Relaxed structures from a DFT study of interstitial F at the Σ3 (112)[1-10] symmetric tilt grain boundary in CsCl-type RhAl

They can include metastable forms and reference structures, such as a clean host or a free molecule. Learned potentials proposed many of the starting structures, and made any amorphous part.

A periodic cell (Al96FRh96), relaxed in r2SCAN with the first 24 atoms held:
193
Lattice="8.4246 5.159 0 -8.4246 5.159 0 0 0 29.5467" pbc="T T T"
Rh -2.107 2.631 0
Rh 2.106 2.631 0
Al -6.319 5.204 0
Al -2.106 5.204 0
Al 2.106 5.204 0
Al 6.318 5.204 0
Rh -2.106 7.79 0
Rh 2.106 7.79 0
Al 0 1.769 1.339
Al -4.212 6.928 1.339
Al 0 6.928 1.339
Al 4.212 6.928 1.339
Rh -4.213 4.329 1.374
Rh 0 4.329 1.374
Rh 4.213 4.329 1.374
Rh 0 9.488 1.374
Al 0 1.769 28.207
Rh -4.213 4.329 28.173
Rh 0 4.329 28.173
Rh 4.213 4.329 28.173
Al -4.212 6.928 28.207
Al 0 6.928 28.207
Al 4.212 6.928 28.207
Rh 0 9.488 28.173
Al -2.105 3.461 2.475
Al 2.107 3.461 2.475
Rh -6.318 6.055 2.505
Rh -2.105 6.055 2.505
Rh 2.107 6.055 2.504
Rh 6.32 6.055 2.505
Al -2.105 8.62 2.476
Al 2.107 8.62 2.476
Al 0.002 0.019 3.72
Al -4.21 5.178 3.719
Al 0.002 5.178 3.72
Al 4.214 5.178 3.718
Rh -4.211 2.593 3.767
Rh 0.002 2.593 3.768
Rh 4.214 2.592 3.768
Rh 0.002 7.752 3.768
Al -2.103 1.729 4.933
Al 2.108 1.729 4.934
Rh -6.316 4.313 4.943
Rh -2.103 4.313 4.943
Rh 2.109 4.313 4.943
Rh 6.321 4.313 4.943
Al -2.103 6.888 4.934
Al 2.108 6.888 4.933
Rh 0.003 0.864 6.163
Al 4.216 3.449 6.16
Al -4.208 3.45 6.159
Al 0.005 3.451 6.161
Rh -4.209 6.022 6.162
Rh 0.005 6.023 6.162
Rh 4.216 6.021 6.158
Al 0.003 8.61 6.161
Rh -2.101 2.584 7.368
Rh 2.11 2.584 7.368
Al -6.314 5.163 7.37
Al -2.101 5.163 7.37
Al 2.111 5.163 7.372
Al 6.324 5.163 7.373
Rh -2.1 7.743 7.368
Rh 2.111 7.743 7.368
Al 0.002 1.717 8.581
Rh -4.206 4.3 8.575
Rh 0.007 4.304 8.577
Rh 4.218 4.301 8.574
Al -4.206 6.877 8.577
Al 0.01 6.877 8.581
Al 4.218 6.87 8.562
Rh 0.004 9.463 8.577
Al -2.094 3.437 9.807
Al 2.11 3.435 9.807
Rh -6.316 6.012 9.791
Rh -2.095 6.013 9.791
Rh 2.118 6.014 9.8
Rh 6.32 6.014 9.8
Al -2.096 8.594 9.807
Al 2.108 8.596 9.807
Rh 0.006 2.566 10.975
Al 0.02 5.15 11.021
Al 4.219 5.131 11.01
Al -4.205 5.18 10.994
Rh -4.204 7.733 10.974
Rh 0.009 7.726 10.975
Rh 4.22 7.718 10.952
Al -0.004 10.309 11.021
Rh -6.332 4.272 12.236
Rh -2.074 4.274 12.235
Rh 2.105 4.259 12.228
Rh 6.336 4.259 12.228
Al -2.09 1.702 12.307
Al 2.121 1.704 12.272
Al -2.104 6.864 12.272
Al 2.108 6.86 12.307
Al -4.2 3.539 13.149
Rh 4.223 5.9 13.339
Rh 0.036 0.832 13.381
Al 0.074 3.417 13.417
Al 4.22 3.405 13.426
Rh -4.202 6.014 13.391
Rh -0.016 5.99 13.38
Al -0.058 8.577 13.416
Rh -1.751 2.508 14.773
Rh 2.158 2.537 14.773
F -4.213 2.977 14.773
Al -6.347 5.129 14.773
Al -2.056 5.129 14.773
Al 2.127 5.136 14.773
Al 6.319 5.136 14.773
Rh -2.14 7.697 14.774
Rh 1.762 7.666 14.773
Al 0.074 3.418 16.13
Al 4.22 3.405 16.121
Al -0.058 8.578 16.131
Rh 0.035 0.832 16.166
Rh 4.223 5.899 16.207
Rh -4.203 6.014 16.155
Rh -0.016 5.991 16.167
Al -4.2 3.539 16.397
Al -2.09 1.702 17.239
Al 2.108 6.86 17.24
Al 2.121 1.704 17.274
Rh -6.332 4.272 17.31
Rh -2.074 4.274 17.311
Rh 2.105 4.258 17.319
Rh 6.336 4.259 17.319
Al -2.104 6.864 17.274
Al 0.019 5.15 18.526
Al 4.219 5.132 18.536
Al -0.004 10.309 18.525
Rh 0.006 2.566 18.571
Al -4.205 5.18 18.553
Rh -4.204 7.733 18.573
Rh 0.009 7.726 18.571
Rh 4.22 7.718 18.594
Al -2.094 3.437 19.74
Al 2.109 3.435 19.739
Rh 2.118 6.014 19.746
Rh 6.32 6.014 19.746
Al -2.096 8.594 19.74
Al 2.107 8.596 19.739
Rh -6.316 6.012 19.755
Rh -2.095 6.013 19.756
Al 0.002 1.717 20.965
Rh -4.207 4.3 20.971
Rh 0.007 4.304 20.969
Rh 4.218 4.301 20.973
Al -4.207 6.877 20.969
Al 0.009 6.877 20.965
Al 4.218 6.87 20.984
Rh 0.004 9.463 20.969
Rh -2.101 2.584 22.179
Rh 2.11 2.584 22.178
Al -6.314 5.163 22.177
Al -2.101 5.164 22.177
Al 2.111 5.163 22.174
Al 6.324 5.163 22.174
Rh -2.101 7.743 22.179
Rh 2.111 7.743 22.179
Rh 0.003 0.864 23.384
Al 4.216 3.449 23.387
Al -4.208 3.45 23.388
Al 0.005 3.45 23.386
Rh -4.209 6.022 23.385
Rh 0.005 6.023 23.384
Rh 4.217 6.021 23.388
Al 0.003 8.61 23.385
Al -2.103 1.729 24.613
Al 2.108 1.729 24.613
Rh -6.316 4.313 24.604
Rh -2.103 4.313 24.604
Rh 2.109 4.313 24.604
Rh 6.321 4.313 24.603
Al -2.103 6.888 24.613
Al 2.108 6.888 24.613
Al 0.002 0.019 25.827
Rh -4.21 2.593 25.779
Rh 0.002 2.593 25.779
Rh 4.214 2.592 25.779
Al -4.21 5.178 25.827
Al 0.003 5.178 25.827
Al 4.214 5.178 25.828
Rh 0.002 7.752 25.779
Rh -6.317 6.055 27.042
Rh -2.105 6.055 27.042
Rh 2.107 6.055 27.042
Rh 6.32 6.055 27.042
Al -2.105 3.461 27.071
Al 2.107 3.461 27.071
Al -2.105 8.62 27.071
Al 2.107 8.62 27.071

A periodic cell (Al96FRh96), relaxed in r2SCAN with the first 24 atoms held:
193
Lattice="8.4246 5.159 0 -8.4246 5.159 0 0 0 29.5467" pbc="T T T"
Rh -2.107 2.631 0
Rh 2.106 2.631 0
Al -6.319 5.204 0
Al -2.106 5.204 0
Al 2.106 5.204 0
Al 6.318 5.204 0
Rh -2.106 7.79 0
Rh 2.106 7.79 0
Al 0 1.769 1.339
Al -4.212 6.928 1.339
Al 0 6.928 1.339
Al 4.212 6.928 1.339
Rh -4.213 4.329 1.374
Rh 0 4.329 1.374
Rh 4.213 4.329 1.374
Rh 0 9.488 1.374
Al 0 1.769 28.207
Rh -4.213 4.329 28.173
Rh 0 4.329 28.173
Rh 4.213 4.329 28.173
Al -4.212 6.928 28.207
Al 0 6.928 28.207
Al 4.212 6.928 28.207
Rh 0 9.488 28.173
Al -2.105 3.461 2.477
Al 2.107 3.461 2.476
Rh -6.317 6.055 2.505
Rh -2.105 6.054 2.506
Rh 2.107 6.055 2.506
Rh 6.319 6.054 2.505
Al -2.105 8.62 2.476
Al 2.107 8.62 2.476
Al 0.002 0.019 3.719
Al -4.21 5.178 3.721
Al 0.002 5.178 3.721
Al 4.214 5.178 3.721
Rh -4.21 2.593 3.768
Rh 0.001 2.593 3.769
Rh 4.214 2.593 3.769
Rh 0.002 7.751 3.768
Al -2.104 1.728 4.935
Al 2.109 1.729 4.935
Rh -6.316 4.314 4.943
Rh -2.103 4.312 4.946
Rh 2.109 4.313 4.945
Rh 6.321 4.312 4.944
Al -2.104 6.887 4.936
Al 2.109 6.888 4.935
Rh 0.004 0.863 6.16
Al -4.209 3.45 6.162
Al 4.216 3.449 6.164
Al 0.004 3.45 6.164
Rh -4.208 6.021 6.165
Rh 0.004 6.022 6.164
Rh 4.216 6.021 6.163
Al 0.004 8.608 6.162
Rh -2.103 2.582 7.371
Rh 2.112 2.582 7.371
Al -6.314 5.163 7.373
Al -2.1 5.162 7.374
Al 2.111 5.163 7.371
Al 6.322 5.161 7.372
Rh -2.102 7.741 7.372
Rh 2.111 7.746 7.366
Al 0.005 1.711 8.568
Rh -4.207 4.301 8.581
Rh 0.006 4.301 8.582
Rh 4.219 4.302 8.581
Al -4.206 6.873 8.585
Al 0.005 6.875 8.58
Al 4.217 6.875 8.583
Rh 0.005 9.464 8.575
Al -2.103 3.434 9.807
Al 2.119 3.439 9.807
Rh -6.313 6.011 9.803
Rh -2.097 6.008 9.799
Rh 2.112 6.021 9.784
Rh 6.325 6.009 9.8
Al -2.1 8.593 9.811
Al 2.113 8.596 9.809
Rh 0.009 2.56 10.953
Al -4.212 5.144 11.024
Al 4.215 5.142 11.025
Al 0.015 5.156 11.04
Rh -4.201 7.721 10.979
Rh 0.01 7.739 10.961
Rh 4.217 7.727 10.981
Al 0.009 10.299 11.029
Rh -6.308 4.26 12.246
Rh -2.108 4.27 12.233
Rh 2.121 4.272 12.218
Rh 6.322 4.263 12.241
Al -2.111 1.681 12.271
Al 2.13 1.703 12.29
Al -2.098 6.867 12.271
Al 2.11 6.856 12.272
Al -0.119 3.307 13.275
Rh 0.018 0.824 13.384
Al -4.207 3.389 13.425
Al 4.246 3.397 13.419
Rh -4.158 5.959 13.384
Rh 4.222 5.993 13.382
Rh -0.014 6.078 13.377
Al 0.002 8.563 13.422
Rh 2.426 2.317 14.773
Rh -2.166 2.509 14.774
F 0.704 3.888 14.774
Al -6.301 5.057 14.773
Al -2.11 5.128 14.773
Al 6.342 5.12 14.773
Al 2.239 5.192 14.773
Rh -2.084 7.707 14.773
Rh 2.109 7.698 14.773
Al -4.207 3.39 16.121
Al 4.246 3.397 16.127
Al 0.002 8.564 16.125
Rh 0.017 0.824 16.163
Rh -4.159 5.96 16.163
Rh 4.222 5.993 16.164
Rh -0.014 6.078 16.17
Al -0.12 3.307 16.272
Al -2.111 1.681 17.275
Al 2.129 1.703 17.256
Rh -6.309 4.26 17.3
Rh -2.108 4.27 17.314
Rh 2.12 4.273 17.329
Rh 6.322 4.263 17.306
Al -2.098 6.868 17.276
Al 2.109 6.856 17.274
Al -4.213 5.144 18.522
Al 4.214 5.142 18.522
Al 0.014 5.156 18.507
Al 0.009 10.3 18.518
Rh 0.009 2.56 18.594
Rh -4.202 7.721 18.568
Rh 0.009 7.739 18.586
Rh 4.217 7.727 18.566
Al -2.103 3.435 19.739
Al 2.118 3.439 19.739
Rh -6.314 6.012 19.744
Rh -2.098 6.009 19.747
Rh 6.325 6.009 19.746
Al -2.101 8.593 19.736
Al 2.113 8.597 19.738
Rh 2.111 6.021 19.763
Al 0.005 1.711 20.979
Rh -4.207 4.302 20.966
Rh 0.006 4.301 20.965
Rh 4.218 4.302 20.966
Al -4.206 6.873 20.962
Al 0.005 6.875 20.967
Al 4.217 6.875 20.964
Rh 0.005 9.464 20.971
Rh -2.103 2.582 22.176
Rh 2.112 2.583 22.176
Al -6.314 5.163 22.173
Al -2.1 5.162 22.172
Al 2.11 5.163 22.175
Al 6.322 5.161 22.175
Rh -2.102 7.742 22.175
Rh 2.111 7.746 22.181
Rh 0.004 0.863 23.387
Al -4.209 3.45 23.384
Al 4.216 3.449 23.383
Al 0.004 3.45 23.383
Rh -4.208 6.021 23.382
Rh 0.003 6.022 23.383
Rh 4.216 6.021 23.383
Al 0.003 8.608 23.384
Al -2.104 1.728 24.612
Al 2.11 1.729 24.612
Rh -6.315 4.314 24.604
Rh -2.103 4.312 24.601
Rh 2.109 4.313 24.602
Rh 6.321 4.312 24.603
Al -2.103 6.887 24.61
Al 2.109 6.888 24.612
Al 0.002 0.019 25.828
Rh -4.21 2.593 25.778
Rh 0.002 2.593 25.778
Rh 4.214 2.593 25.777
Al -4.21 5.178 25.826
Al 0.002 5.178 25.826
Al 4.214 5.178 25.826
Rh 0.002 7.751 25.778
Rh -6.317 6.055 27.042
Rh -2.105 6.054 27.041
Rh 2.107 6.055 27.041
Rh 6.319 6.055 27.041
Al -2.105 3.461 27.07
Al 2.107 3.461 27.07
Al -2.105 8.62 27.071
Al 2.107 8.62 27.07

A periodic cell (Al96FRh96), relaxed in r2SCAN with the first 24 atoms held:
193
Lattice="8.4246 5.159 0 -8.4246 5.159 0 0 0 29.5467" pbc="T T T"
Rh -2.107 2.631 0
Rh 2.106 2.631 0
Al -6.319 5.204 0
Al -2.106 5.204 0
Al 2.106 5.204 0
Al 6.318 5.204 0
Rh -2.106 7.79 0
Rh 2.106 7.79 0
Al 0 1.769 1.339
Al -4.212 6.928 1.339
Al 0 6.928 1.339
Al 4.212 6.928 1.339
Rh -4.213 4.329 1.374
Rh 0 4.329 1.374
Rh 4.213 4.329 1.374
Rh 0 9.488 1.374
Al 0 1.769 28.207
Rh -4.213 4.329 28.173
Rh 0 4.329 28.173
Rh 4.213 4.329 28.173
Al -4.212 6.928 28.207
Al 0 6.928 28.207
Al 4.212 6.928 28.207
Rh 0 9.488 28.173
Al -2.105 3.461 2.473
Al 2.107 3.461 2.474
Rh -6.317 6.055 2.503
Rh -2.105 6.055 2.502
Rh 2.107 6.054 2.502
Rh 6.319 6.055 2.502
Al -2.106 8.62 2.473
Al 2.107 8.62 2.473
Al 0.002 0.02 3.716
Al -4.21 5.178 3.717
Al 0.002 5.178 3.717
Al 4.214 5.178 3.716
Rh -4.211 2.593 3.765
Rh 0.002 2.593 3.764
Rh 4.214 2.592 3.765
Rh 0.002 7.752 3.763
Al -2.103 1.729 4.929
Al 2.109 1.729 4.931
Rh -6.315 4.313 4.939
Rh -2.103 4.314 4.937
Rh 2.109 4.313 4.939
Rh 6.32 4.312 4.938
Al -2.104 6.887 4.928
Al 2.109 6.888 4.929
Al 0.003 8.607 6.149
Rh 0.004 0.863 6.154
Al 4.215 3.449 6.156
Al -4.208 3.45 6.156
Al 0.005 3.451 6.155
Rh -4.207 6.021 6.158
Rh 0.004 6.024 6.155
Rh 4.215 6.022 6.155
Rh -2.101 2.587 7.358
Rh 2.111 2.583 7.362
Al -6.312 5.163 7.362
Al -2.1 5.163 7.364
Al 2.111 5.163 7.364
Al 6.32 5.162 7.357
Rh -2.102 7.74 7.362
Rh 2.111 7.743 7.362
Al 0.005 1.721 8.568
Rh -4.204 4.302 8.572
Rh 0.008 4.31 8.564
Rh 4.214 4.301 8.567
Al -4.206 6.875 8.575
Al 0.007 6.873 8.574
Al 4.216 6.875 8.566
Rh 0.004 9.456 8.556
Al -2.096 3.441 9.798
Al 2.113 3.442 9.803
Rh -6.311 6.013 9.781
Rh -2.095 6.009 9.791
Rh 2.116 6.016 9.791
Rh 6.316 6.01 9.769
Al -2.105 8.588 9.793
Al 2.114 8.598 9.798
Rh 0.009 2.596 10.94
Al -0.003 10.291 10.946
Rh -4.204 2.573 10.959
Al -4.203 5.148 11.022
Al 0.02 5.148 11.025
Al 4.212 5.144 11.018
Rh -4.208 7.726 10.961
Rh 0.014 7.726 10.967
Al -2.145 1.72 12.218
Al 2.115 1.718 12.246
Rh 6.292 4.237 12.198
Rh -6.315 4.27 12.219
Rh -2.081 4.276 12.237
Rh 2.119 4.277 12.232
Al -2.069 6.866 12.26
Al 2.116 6.865 12.274
Rh -0.173 0.802 13.175
Al -4.14 3.363 13.384
Al 0.034 3.379 13.42
Al 4.28 3.437 13.406
Rh -4.169 6.028 13.358
Rh 0.019 5.99 13.392
Rh 4.225 6.008 13.383
Al 0.001 8.542 13.41
Rh -2.045 2.547 14.774
Rh 2.397 2.721 14.773
Al -5.821 4.885 14.773
Al -2.092 5.12 14.773
Al 2.135 5.137 14.773
Al 6.327 5.118 14.773
F -7.185 5.909 14.773
Rh -2.055 7.688 14.773
Rh 2.125 7.683 14.773
Al 0.035 3.38 16.127
Al 4.28 3.437 16.14
Al 0.001 8.543 16.137
Al -4.14 3.364 16.162
Rh -4.17 6.029 16.189
Rh 0.019 5.991 16.154
Rh 4.225 6.009 16.163
Rh -0.173 0.803 16.371
Al -2.145 1.72 17.329
Al 2.114 1.718 17.301
Rh 6.292 4.238 17.349
Rh -6.315 4.271 17.328
Rh -2.081 4.277 17.31
Rh 2.119 4.277 17.314
Al -2.07 6.866 17.287
Al 2.115 6.865 17.272
Al -4.203 5.149 18.525
Al 0.02 5.148 18.522
Al 4.212 5.145 18.528
Rh -4.204 2.574 18.587
Rh 0.009 2.596 18.607
Rh -4.208 7.727 18.585
Rh 0.013 7.727 18.58
Al -0.003 10.292 18.6
Al -2.096 3.441 19.749
Al 2.113 3.442 19.743
Al 2.113 8.599 19.748
Rh -6.311 6.013 19.766
Rh -2.095 6.01 19.755
Rh 2.117 6.016 19.756
Rh 6.315 6.011 19.778
Al -2.105 8.588 19.754
Al 0.005 1.721 20.979
Rh -4.205 4.303 20.974
Rh 0.008 4.31 20.983
Rh 4.214 4.301 20.979
Al -4.206 6.875 20.972
Al 0.007 6.873 20.973
Al 4.216 6.876 20.98
Rh 0.004 9.456 20.99
Rh -2.101 2.587 22.189
Rh 2.111 2.584 22.185
Al -6.312 5.163 22.184
Al -2.1 5.163 22.182
Al 2.111 5.164 22.182
Al 6.32 5.162 22.189
Rh -2.102 7.74 22.185
Rh 2.111 7.743 22.185
Rh 0.004 0.863 23.392
Al 4.215 3.449 23.39
Al -4.208 3.451 23.39
Al 0.004 3.451 23.391
Rh -4.207 6.021 23.389
Rh 0.004 6.024 23.392
Rh 4.215 6.022 23.392
Al 0.003 8.607 23.397
Al -2.103 1.729 24.618
Al 2.109 1.729 24.616
Rh -6.315 4.313 24.608
Rh -2.103 4.314 24.61
Rh 2.109 4.313 24.608
Rh 6.32 4.312 24.609
Al -2.103 6.887 24.618
Al 2.109 6.888 24.618
Al 0.002 0.02 25.83
Rh -4.211 2.593 25.782
Rh 0.002 2.593 25.782
Rh 4.214 2.592 25.781
Al -4.21 5.178 25.83
Al 0.002 5.179 25.83
Al 4.214 5.178 25.83
Rh 0.002 7.752 25.784
Rh -6.317 6.055 27.044
Rh -2.105 6.055 27.045
Rh 2.107 6.055 27.044
Rh 6.319 6.055 27.044
Al -2.105 3.461 27.073
Al 2.107 3.461 27.073
Al -2.106 8.62 27.074
Al 2.107 8.62 27.074

A periodic cell (Al96FRh96), relaxed in r2SCAN with the first 24 atoms held:
193
Lattice="8.4246 5.159 0 -8.4246 5.159 0 0 0 29.5467" pbc="T T T"
Rh -2.107 2.631 0
Rh 2.106 2.631 0
Al -6.319 5.204 0
Al -2.106 5.204 0
Al 2.106 5.204 0
Al 6.318 5.204 0
Rh -2.106 7.79 0
Rh 2.106 7.79 0
Al 0 1.769 1.339
Al -4.212 6.928 1.339
Al 0 6.928 1.339
Al 4.212 6.928 1.339
Rh -4.213 4.329 1.374
Rh 0 4.329 1.374
Rh 4.213 4.329 1.374
Rh 0 9.488 1.374
Al 0 1.769 28.207
Rh -4.213 4.329 28.173
Rh 0 4.329 28.173
Rh 4.213 4.329 28.173
Al -4.212 6.928 28.207
Al 0 6.928 28.207
Al 4.212 6.928 28.207
Rh 0 9.488 28.173
Al -2.101 3.463 2.473
Al 2.111 3.463 2.474
Rh -6.312 6.057 2.503
Rh -2.1 6.057 2.503
Rh 2.112 6.057 2.503
Rh 6.324 6.057 2.502
Al -2.101 8.622 2.474
Al 2.111 8.622 2.474
Al 0.012 0.024 3.717
Al -4.201 5.182 3.718
Al 0.013 5.182 3.717
Al 4.224 5.182 3.718
Rh -4.2 2.597 3.764
Rh 0.012 2.598 3.763
Rh 4.224 2.596 3.767
Rh 0.012 7.755 3.766
Al -2.089 1.735 4.93
Al 2.123 1.734 4.931
Rh -6.3 4.318 4.94
Rh -2.089 4.32 4.935
Rh 2.124 4.317 4.941
Rh 6.335 4.318 4.939
Al -2.089 6.894 4.931
Al 2.124 6.893 4.93
Rh 0.023 0.875 6.15
Al -4.188 3.457 6.157
Al 0.024 3.456 6.157
Al 4.236 3.456 6.161
Rh -4.19 6.029 6.159
Rh 0.025 6.028 6.157
Rh 4.234 6.029 6.157
Al 0.023 8.617 6.156
Rh -2.079 2.599 7.355
Rh 2.134 2.588 7.366
Al -6.289 5.172 7.367
Al -2.077 5.167 7.354
Al 2.137 5.166 7.368
Al 6.345 5.173 7.361
Rh -2.075 7.748 7.365
Rh 2.137 7.75 7.362
Al 0.033 1.728 8.575
Rh -4.176 4.311 8.575
Rh 0.034 4.308 8.576
Rh 4.247 4.305 8.573
Al -4.181 6.884 8.579
Al 0.043 6.885 8.566
Al 4.246 6.884 8.575
Rh 0.033 9.485 8.554
Al -2.066 3.444 9.814
Al 2.14 3.438 9.805
Rh -6.282 6.018 9.797
Rh -2.06 6.012 9.774
Rh 2.155 6.009 9.788
Rh 6.354 6.043 9.756
Al -2.062 8.615 9.804
Al 2.151 8.603 9.791
Rh 0.08 7.74 10.92
Rh -4.171 2.583 10.978
Rh 0.036 2.57 10.982
Al 0.058 5.14 11.021
Al -8.398 5.154 11.012
Al -4.164 5.152 11.025
Al 4.242 5.164 11.02
Rh -4.176 7.734 10.973
Al -2.173 6.821 12.119
Rh 2.203 4.211 12.224
Rh -6.233 4.288 12.222
Rh 6.305 4.375 12.172
Al -2.088 1.722 12.275
Al 2.151 1.694 12.289
Rh -2.053 4.283 12.265
Al 2.15 6.852 12.262
Rh 0.017 0.841 13.388
Al 0.047 3.335 13.431
Al -4.18 3.404 13.434
Rh 0.239 5.737 13.42
Rh -4.158 6.008 13.421
Rh 4.224 6.016 13.399
F -1.068 7.478 13.418
Al 0.217 8.737 13.402
Al 4.25 3.413 13.471
Rh -2.121 2.521 14.788
Rh 2.089 2.496 14.798
Al -6.282 5.116 14.804
Al -2.128 5.103 14.819
Al 2.157 5.081 14.809
Al 6.294 5.101 14.782
Rh 2.077 7.691 14.774
Rh -2.419 7.707 15.128
Al -4.242 3.387 16.133
Al -0.022 3.391 16.114
Rh -0.024 0.812 16.152
Al 4.095 3.42 16.206
Rh -4.275 5.951 16.213
Rh -0.048 5.983 16.18
Rh 4.189 6.001 16.169
Al -0.059 8.53 16.156
Al -2.121 1.693 17.276
Al 2.062 1.68 17.288
Rh -6.36 4.241 17.315
Rh -2.131 4.247 17.317
Rh 2.062 4.261 17.325
Al 2.072 6.85 17.264
Rh 6.284 4.293 17.365
Al -2.142 6.836 17.372
Al -4.248 5.123 18.541
Al -0.034 5.138 18.529
Al 4.182 5.143 18.535
Al -0.029 10.297 18.523
Rh -0.026 2.562 18.569
Rh 4.171 2.556 18.605
Rh -0.025 7.718 18.588
Rh 4.187 7.718 18.573
Al -2.132 3.424 19.744
Al 2.082 8.584 19.742
Al 2.075 3.427 19.752
Rh -6.351 5.998 19.759
Rh -2.133 5.997 19.772
Rh 2.08 6.003 19.752
Rh 6.295 6.01 19.764
Al -2.134 8.591 19.755
Al -0.023 1.708 20.97
Rh -4.236 4.291 20.976
Rh -0.023 4.293 20.974
Rh 4.188 4.297 20.98
Al -4.239 6.864 20.982
Al -0.021 6.867 20.976
Al 4.189 6.867 20.971
Rh -0.023 9.452 20.975
Rh -2.125 2.576 22.183
Rh 2.085 2.575 22.183
Al -6.339 5.154 22.181
Al -2.126 5.152 22.189
Al 2.087 5.156 22.18
Al 6.3 5.156 22.182
Rh -2.127 7.734 22.185
Rh 2.087 7.734 22.18
Rh -0.016 0.857 23.389
Al -4.229 3.442 23.39
Al -0.016 3.443 23.389
Al 4.196 3.444 23.39
Rh -4.229 6.014 23.391
Rh -0.015 6.016 23.389
Rh 4.196 6.017 23.39
Al -0.016 8.603 23.389
Al -2.118 1.723 24.616
Al 2.094 1.724 24.616
Rh -6.331 4.307 24.606
Rh -2.118 4.307 24.608
Rh 2.094 4.308 24.606
Rh 6.306 4.308 24.607
Al -2.118 6.883 24.617
Al 2.095 6.883 24.616
Al -0.008 0.016 25.829
Rh -4.221 2.589 25.782
Rh -0.009 2.589 25.781
Rh 4.203 2.589 25.781
Al -4.221 5.175 25.83
Al -0.008 5.175 25.829
Al 4.204 5.175 25.829
Rh -0.009 7.748 25.78
Rh -6.322 6.053 27.043
Rh -2.11 6.053 27.043
Rh 2.102 6.053 27.043
Rh 6.315 6.053 27.043
Al -2.11 3.459 27.074
Al 2.103 3.459 27.073
Al -2.109 8.618 27.073
Al 2.103 8.618 27.073
